Crystal record: V3Cr2 (R-3m)

V3Cr2 was built from V3Mo2 (R-3m; itself a constructed crystal) by replacing Mo by Cr.

The geometry is from r2SCAN (VASP, 500 eV cutoff) under symmetry constraints. Single-point runs followed with RPA@r2SCAN (VASP). Values from PBEsol (VASP) and the machine-learned potential SevenNet-l3i5 follow a separate relaxation.

Computing times, on virtual CPUs of a shared Intel Xeon server
Method | k-points | One run
r2SCAN (VASP) | 10×10×10 | 5.6 min on 1 CPU
PBEsol (VASP) | 10×10×10 | 1.8 min on 1 CPU
LAK (VASP) | 10×10×10 | 5.8 min on 1 CPU
RPA@r2SCAN (VASP) | n/a | 63 min on 16 CPUs
SevenNet-l3i5 | n/a | under 1 s on 1 CPU
One run is the wall time to compute the 5-atom cell from scratch, at fixed geometry with those k-points, plus any analysis of its bands, orbitals and charges, which differs between methods. The RPA's time for a cell covers about twenty starts of its program, on the primitive cell and several k-meshes, which count as one run.

The properties listed below are for a state with no moment on Cr. The RPA's numerical error is about 5 meV per atom in a crystal with a clear gap and 15 in one without, or at times three times that, so it doesn't resolve smaller differences. Its formation energies count from magnetic elements whose own energies can be 0.1 to 0.2 eV per atom off. The density of states is a broadened average over interpolated bands, and can be 20% or more from the value at the Fermi level itself.

The crystal is trigonal (R-3m). Its primitive cell in POSCAR format:
V3Cr2
1.0
2.0218 1.1673 -4.3679
0 -2.3346 -4.3679
-2.0218 1.1673 -4.3679
V Cr
3 2
Direct
0 0 0
0.2062 0.2062 0.2062
0.7938 0.7938 0.7938
0.4029 0.4029 0.4029
0.5971 0.5971 0.5971

Formation energy (eV/atom): r2SCAN gives 0.028, PBEsol gives −0.077, RPA@r2SCAN gives −0.052, SevenNet-l3i5 gives −0.108
Volume per atom (Å³): r2SCAN gives 12.37, PBEsol gives 12.12, SevenNet-l3i5 gives 12.59
Bulk modulus (GPa): SevenNet-l3i5 gives 216
Density of states at E_F (states/eV per atom): r2SCAN gives 0.86, PBEsol gives 0.95

It has no band gap in r2SCAN, and the states at the Fermi level are mainly V d and Cr d.

At 0 K, SevenNet-l3i5 finds no imaginary vibration in a supercell of 40 atoms. In r2SCAN it is unstable against its elements.